Relaxed structures: C2/m TaSb2(10-1) on Fd-3m LaRh2(111)

3 cells of TaSb2(10-1) on 4 of LaRh2(111), with [101] along [1-21]; the film is strained by −0.3% and −2.1% in the plane and +0.8% along its normal. The learned potential PET-MAD placed the film on the substrate, for up to three pairs of terminations. DFT then relaxed up to 6 Å on each side of the interface, with the rest of the substrate held and the rest of the film rigid, and the same atoms of each slab alone.

The interface (24 La, 48 Rh, 36 Sb and 18 Ta atoms), relaxed in r2SCAN+rVV10:
126
Lattice="0 9.3423 0 -10.7876 0 0 0 0 38.4" pbc="T T F"
La -10.779 3.122 6.915
La -5.385 3.122 6.915
La -8.082 7.793 6.915
La -2.688 7.793 6.915
Rh -9.451 0.762 8.36
Rh -6.714 0.768 8.367
Rh -4.057 0.762 8.36
Rh -1.32 0.768 8.367
Rh -8.085 3.136 8.366
Rh -2.691 3.136 8.366
Rh -9.411 5.439 8.367
Rh -6.754 5.433 8.36
Rh -4.017 5.439 8.367
Rh -1.36 5.433 8.36
Rh -10.782 7.807 8.366
Rh -5.388 7.807 8.366
La -5.394 3.112 10.112
La -0.001 3.112 10.112
La -8.091 7.784 10.112
La -2.698 7.784 10.112
Rh -8.089 1.554 10.488
Rh -2.696 1.554 10.488
Rh -10.786 6.225 10.488
Rh -5.392 6.225 10.488
La -8.093 4.67 11.109
La -2.699 4.67 11.109
La -5.396 9.341 11.109
La -0.003 9.341 11.109
Rh -8.091 0 12.748
Rh -2.697 0 12.748
Rh -9.439 2.336 12.748
Rh -6.742 2.336 12.748
Rh -4.045 2.336 12.748
Rh -1.348 2.336 12.748
Rh -5.394 4.671 12.748
Rh 0 4.671 12.748
Rh -9.439 7.007 12.748
Rh -6.742 7.007 12.748
Rh -4.045 7.007 12.748
Rh -1.348 7.007 12.748
La -8.113 4.611 14.327
La -5.345 0.049 14.356
La -0.035 0.065 14.394
La -2.693 4.66 14.38
Rh -8.072 7.771 14.842
Rh -0.077 3.13 15.026
Rh -5.428 3.201 15.009
Rh -2.68 7.817 14.951
La -5.336 6.193 15.456
La -0.042 6.216 15.473
La -8.075 1.52 15.596
La -2.687 1.628 15.687
Rh -8.051 6.157 16.881
Rh -9.373 8.49 16.992
Rh -6.701 8.48 16.988
Rh -5.476 1.545 17.075
Rh -9.435 3.985 17.079
Rh -2.663 6.177 17.066
Rh -1.27 8.549 17.147
Rh -4.01 8.612 17.144
Rh -10.684 1.526 17.266
Rh -3.984 3.807 17.263
Rh -6.727 3.936 17.426
Rh -1.327 3.839 17.458
La -5.105 6.349 18.753
La -0.247 6.28 18.861
La -8.426 2.072 19.032
La -2.569 0.853 19.066
Rh -7.978 7.306 19.127
Rh -5.91 0.186 19.225
Rh -10.145 9.08 19.344
Sb -5.181 2.909 19.508
Sb -0.606 3.199 19.941
Rh -2.939 4.691 19.873
Sb -7.937 5.021 20.229
Sb -7.87 9.055 21.006
Sb -4.493 8.804 21.185
Sb -0.847 8.546 21.323
Ta -2.89 6.613 21.582
Ta -9.468 6.944 21.805
Ta -6.306 6.886 21.849
Ta -2.422 3.84 22.228
Ta -9.786 4.012 22.226
Ta -6.107 4.013 22.238
Sb -4.317 1.797 22.827
Sb -7.944 1.909 22.78
Sb -0.706 1.689 22.865
Sb -0.781 5.722 23.52
Sb -4.366 5.624 23.683
Sb -7.946 5.644 23.759
Sb -6.155 8.344 24.329
Sb -2.57 8.337 24.317
Sb -9.707 8.354 24.314
Sb -9.754 2.973 24.997
Sb -6.128 2.969 24.996
Sb -2.515 2.951 25.014
Ta -4.348 0.846 25.606
Ta -0.741 0.821 25.623
Ta -7.94 0.858 25.587
Ta -7.942 7.164 26.257
Ta -4.346 7.164 26.257
Ta -0.75 7.164 26.257
Sb -9.739 5.072 26.858
Sb -6.143 5.072 26.858
Sb -2.547 5.072 26.858
Sb -9.741 8.948 27.595
Sb -6.145 8.948 27.595
Sb -2.549 8.948 27.595
Sb -7.943 2.257 28.153
Sb -4.347 2.257 28.153
Sb -0.751 2.257 28.153
Sb -7.938 6.25 29.185
Sb -4.342 6.25 29.185
Sb -0.746 6.25 29.185
Ta -9.74 4.001 29.486
Ta -6.145 4.001 29.486
Ta -2.549 4.001 29.486
Ta -9.743 1.062 30.049
Ta -6.147 1.062 30.049
Ta -2.551 1.062 30.049
Sb -7.94 8.434 31.019
Sb -4.344 8.434 31.019
Sb -0.748 8.434 31.019
Sb -7.943 2.917 31.51
Sb -4.347 2.917 31.51
Sb -0.751 2.917 31.51

The strained slab of C2/m TaSb2(10-1) alone (36 Sb and 18 Ta atoms), relaxed in r2SCAN+rVV10:
54
Lattice="0 9.3423 0 -10.7876 0 0 0 0 25.6" pbc="T T F"
Sb -7.977 5.074 7.271
Sb -4.381 5.074 7.271
Sb -0.785 5.074 7.271
Sb -7.977 8.878 7.695
Sb -4.381 8.878 7.695
Sb -0.785 8.878 7.695
Ta -9.775 6.875 8.674
Ta -6.179 6.875 8.674
Ta -2.583 6.875 8.674
Ta -9.775 3.966 9.208
Ta -6.179 3.966 9.208
Ta -2.583 3.966 9.208
Sb -7.977 1.706 9.587
Sb -4.381 1.706 9.587
Sb -0.785 1.706 9.587
Sb -7.977 5.727 10.578
Sb -4.381 5.727 10.578
Sb -0.785 5.727 10.578
Sb -9.775 8.363 11.16
Sb -6.179 8.363 11.16
Sb -2.583 8.363 11.16
Sb -9.775 2.957 11.877
Sb -6.179 2.957 11.877
Sb -2.584 2.957 11.877
Ta -7.977 0.85 12.44
Ta -4.381 0.85 12.44
Ta -0.786 0.85 12.44
Ta -7.977 7.181 13.116
Ta -4.381 7.181 13.116
Ta -0.785 7.181 13.116
Sb -9.774 5.089 13.717
Sb -6.178 5.089 13.717
Sb -2.582 5.089 13.717
Sb -9.775 8.965 14.454
Sb -6.18 8.965 14.454
Sb -2.584 8.965 14.454
Sb -7.978 2.274 15.012
Sb -4.382 2.274 15.012
Sb -0.786 2.274 15.012
Sb -7.973 6.267 16.044
Sb -4.377 6.267 16.044
Sb -0.781 6.267 16.044
Ta -9.775 4.017 16.346
Ta -6.179 4.017 16.346
Ta -2.583 4.017 16.346
Ta -9.777 1.079 16.908
Ta -6.181 1.079 16.908
Ta -2.586 1.079 16.908
Sb -7.974 8.451 17.878
Sb -4.378 8.451 17.878
Sb -0.783 8.451 17.878
Sb -7.978 2.934 18.369
Sb -4.382 2.934 18.369
Sb -0.786 2.934 18.369

The interface (24 La, 48 Rh, 36 Sb and 18 Ta atoms), relaxed in r2SCAN+rVV10:
126
Lattice="0 9.3423 0 -10.7876 0 0 0 0 38.4" pbc="T T F"
Rh -10.781 0 6.767
Rh -5.387 0 6.767
Rh -8.084 4.672 6.767
Rh -2.69 4.672 6.767
La -5.394 3.104 6.994
La 0 3.104 6.994
La -8.091 7.775 6.994
La -2.697 7.775 6.994
Rh -9.422 0.775 8.805
Rh -6.756 0.78 8.801
Rh -4.029 0.775 8.805
Rh -1.362 0.78 8.801
Rh -8.092 3.092 8.796
Rh -2.698 3.092 8.796
Rh -6.726 5.446 8.805
Rh -1.332 5.446 8.805
Rh -9.453 5.451 8.801
Rh -4.059 5.451 8.801
Rh -5.395 7.764 8.796
Rh -0.001 7.764 8.796
La -5.396 3.107 10.397
La -0.002 3.107 10.397
La -8.093 7.778 10.397
La -2.699 7.778 10.397
Rh -8.089 1.551 11.007
Rh -2.696 1.551 11.007
Rh -10.786 6.222 11.007
Rh -5.392 6.222 11.007
La -8.093 4.665 11.535
La -2.699 4.665 11.535
La -5.396 9.336 11.535
La -0.002 9.336 11.535
Rh -8.091 0 13.209
Rh -2.697 0 13.209
Rh -9.439 2.336 13.209
Rh -6.742 2.336 13.209
Rh -4.045 2.336 13.209
Rh -1.348 2.336 13.209
Rh -5.394 4.671 13.209
Rh 0 4.671 13.209
Rh -9.439 7.007 13.209
Rh -6.742 7.007 13.209
Rh -4.045 7.007 13.209
Rh -1.348 7.007 13.209
La -10.715 0.08 14.848
La -5.422 0.051 14.824
La -2.686 4.605 14.781
La -8.076 4.537 14.889
Rh -5.445 3.084 15.399
Rh -0.001 3.14 15.427
Rh -8.131 7.796 15.397
Rh -2.666 7.877 15.436
La -10.767 6.242 15.703
La -5.378 6.236 15.72
La -2.676 1.47 16.096
La -8.026 1.478 16.437
Rh -3.946 3.783 17.436
Rh -2.615 6.119 17.355
Rh -5.278 1.419 17.507
Rh -0.038 1.444 17.506
Rh -8.028 6.143 17.487
Rh -6.591 8.428 17.459
Rh -9.395 3.831 17.596
Rh -6.684 3.729 17.739
Rh -1.293 3.804 17.673
Rh -9.215 8.538 17.769
Rh -3.97 8.455 17.844
Rh -1.386 8.541 17.764
La -5.201 5.944 18.748
La -0.009 6.281 18.732
La -3.375 2.204 19.601
La -9.894 2.184 19.858
Sb -8.064 4.965 19.966
Sb -8.524 8.444 20.409
Sb -4.832 8.525 20.485
Sb -1.299 8.581 20.508
Sb -1.284 4.5 21.014
Sb -4.88 4.48 21.392
Ta -10.177 6.529 21.919
Ta -3.048 6.52 21.914
Ta -6.695 6.571 21.912
Ta -6.704 0.058 22.489
Ta -3.053 0.08 22.558
Ta -10.256 9.333 22.573
Sb -8.424 2.311 22.818
Sb -1.236 2.254 22.912
Sb -4.869 2.21 23.03
Sb -4.854 7.671 23.846
Sb -8.44 7.639 23.88
Sb -1.264 7.625 23.855
Sb -10.23 5.01 24.426
Sb -6.665 5.023 24.44
Sb -3.059 5.032 24.457
Sb -10.221 1.096 25.178
Sb -6.703 1.076 25.182
Sb -3.036 1.089 25.215
Ta -8.448 3.194 25.738
Ta -1.248 3.2 25.735
Ta -4.863 3.187 25.762
Ta -8.45 6.198 26.408
Ta -4.854 6.198 26.408
Ta -1.258 6.198 26.408
Sb -10.246 8.289 27.009
Sb -6.65 8.289 27.009
Sb -3.054 8.289 27.009
Sb -10.248 4.413 27.746
Sb -6.652 4.413 27.746
Sb -3.056 4.413 27.746
Sb -8.45 1.762 28.304
Sb -4.855 1.762 28.304
Sb -1.259 1.762 28.304
Sb -8.445 7.112 29.336
Sb -4.849 7.112 29.336
Sb -1.254 7.112 29.336
Ta -10.248 0.018 29.637
Ta -6.652 0.018 29.637
Ta -3.056 0.018 29.637
Ta -10.25 2.957 30.199
Ta -6.654 2.957 30.199
Ta -3.058 2.957 30.199
Sb -8.447 4.927 31.169
Sb -4.851 4.927 31.169
Sb -1.255 4.927 31.169
Sb -8.45 1.102 31.661
Sb -4.854 1.102 31.661
Sb -1.258 1.102 31.661
